Relaxed crystal structures

Cu2CdSnTe3S (Cm), relaxed in r2SCAN:
{"group": "Cm", "cell": {"a": 8.585, "b": 8.613, "c": 7.34, "beta": 125.17}, "sites": [["Cu", "4b", 0, 0.2243, 0], ["Cd", "2a", 0.47, 0, 0.4605], ["Sn", "2a", 0.006, 0, 0.4693], ["Te", "2a", 0.6073, 0, 0.1884], ["Te", "4b", 0.1339, 0.2495, 0.7633], ["S", "2a", 0.1018, 0, 0.2051]]}

Cu2HgSnTe2Se2 (C2), relaxed in r2SCAN:
{"group": "C2", "cell": {"a": 13.336, "b": 6.059, "c": 6.044, "beta": 116.34}, "sites": [["Cu", "4c", 0.2501, 0, 0.2761], ["Hg", "2a", 0, 0.4952, 0], ["Sn", "2b", 0, 0.0265, 0.5], ["Te", "4c", 0.1447, 0.7596, 0.8878], ["Se", "4c", 0.1401, 0.2496, 0.3933]]}

Cu2HgSnTe2Se2 (C2), relaxed in HSEsol:
{"group": "C2", "cell": {"a": 13.159, "b": 6.007, "c": 5.996, "beta": 116.43}, "sites": [["Cu", "4c", 0.2499, 0, 0.2771], ["Hg", "2a", 0, 0.497, 0], ["Sn", "2b", 0, 0.0256, 0.5], ["Te", "4c", 0.1436, 0.7611, 0.8856], ["Se", "4c", 0.1367, 0.2506, 0.3897]]}

Cu2MgSnSe4 (I-42m), relaxed in r2SCAN:
{"group": "I-42m", "cell": {"a": 5.795, "c": 11.42}, "sites": [["Mg", "2a", 0, 0, 0], ["Sn", "2b", 0, 0, 0.5], ["Cu", "4d", 0, 0.5, 0.25], ["Se", "8i", 0.2502, 0.2502, 0.1373]]}

Cu2CdSnSe3S (Cm), relaxed in r2SCAN:
{"group": "Cm", "cell": {"a": 8.168, "b": 8.178, "c": 6.962, "beta": 125.58}, "sites": [["Cu", "4b", 0, 0.2357, 0], ["Cd", "2a", 0.4858, 0, 0.479], ["Sn", "2a", 0.998, 0, 0.4848], ["Se", "2a", 0.6104, 0, 0.2017], ["Se", "4b", 0.1356, 0.2453, 0.7688], ["S", "2a", 0.1, 0, 0.2129]]}

Cu2HgSnTe2Se2 (Fmm2), relaxed in r2SCAN:
{"group": "Fmm2", "cell": {"a": 8.593, "b": 8.567, "c": 11.912}, "sites": [["Hg", "4a", 0, 0, 0], ["Sn", "4a", 0, 0, 0.4984], ["Cu", "8b", 0.25, 0.25, 0.267], ["Te", "8d", 0.253, 0, 0.1496], ["Se", "8c", 0, 0.2574, 0.8651]]}
